Relaxed crystal structures

PdVS2 (P63/mmc), relaxed in r2SCAN:
{"group": "P6_3/mmc", "cell": {"a": 3.13, "c": 14.996}, "sites": [["Pd", "2a", 0, 0, 0], ["V", "2c", "1/3", "2/3", 0.25], ["S", "4e", 0, 0, 0.1525]]}

TlHfS2 (P63/mmc), relaxed in r2SCAN:
{"group": "P6_3/mmc", "cell": {"a": 3.527, "c": 18.559}, "sites": [["Tl", "2a", 0, 0, 0], ["Hf", "2c", "1/3", "2/3", 0.25], ["S", "4e", 0, 0, 0.1662]]}

InHfS2 (P63/mmc), relaxed in r2SCAN:
{"group": "P6_3/mmc", "cell": {"a": 3.494, "c": 17.922}, "sites": [["In", "2a", 0, 0, 0], ["Hf", "2c", "1/3", "2/3", 0.25], ["S", "4e", 0, 0, 0.1627]]}

TlTaS2 (P63/mmc), relaxed in r2SCAN:
{"group": "P6_3/mmc", "cell": {"a": 3.35, "c": 18.361}, "sites": [["Tl", "2a", 0, 0, 0], ["Ta", "2c", "1/3", "2/3", 0.25], ["S", "4e", 0, 0, 0.1661]]}

HgTaS2 (P63/mmc), relaxed in PBEsol:
{"group": "P6_3/mmc", "cell": {"a": 3.256, "c": 17.98}, "sites": [["Hg", "2a", 0, 0, 0], ["Ta", "2c", "1/3", "2/3", 0.25], ["S", "4e", 0, 0, 0.1629]]}

HgTaS2 (P63/mmc), relaxed in r2SCAN:
{"group": "P6_3/mmc", "cell": {"a": 3.311, "c": 19.019}, "sites": [["Hg", "2a", 0, 0, 0], ["Ta", "2c", "1/3", "2/3", 0.25], ["S", "4e", 0, 0, 0.1683]]}

AgZrS2 (P63/mmc), relaxed in r2SCAN:
{"group": "P6_3/mmc", "cell": {"a": 3.594, "c": 15.712}, "sites": [["Ag", "2a", 0, 0, 0], ["Zr", "2c", "1/3", "2/3", 0.25], ["S", "4e", 0, 0, 0.1507]]}

CdTaS2 (P63/mmc), relaxed in PBEsol:
{"group": "P6_3/mmc", "cell": {"a": 3.253, "c": 17.253}, "sites": [["Cd", "2a", 0, 0, 0], ["Ta", "2c", "1/3", "2/3", 0.25], ["S", "4e", 0, 0, 0.1592]]}

CdTaS2 (P63/mmc), relaxed in r2SCAN:
{"group": "P6_3/mmc", "cell": {"a": 3.295, "c": 17.519}, "sites": [["Cd", "2a", 0, 0, 0], ["Ta", "2c", "1/3", "2/3", 0.25], ["S", "4e", 0, 0, 0.161]]}

TlTaSe2 (P63/mmc), relaxed in PBEsol:
{"group": "P6_3/mmc", "cell": {"a": 3.409, "c": 19.094}, "sites": [["Tl", "2a", 0, 0, 0], ["Ta", "2c", "1/3", "2/3", 0.25], ["Se", "4e", 0, 0, 0.1629]]}

TlNbS2 (P63/mmc), relaxed in r2SCAN:
{"group": "P6_3/mmc", "cell": {"a": 3.368, "c": 18.254}, "sites": [["Tl", "2a", 0, 0, 0], ["Nb", "2c", "1/3", "2/3", 0.25], ["S", "4e", 0, 0, 0.1657]]}
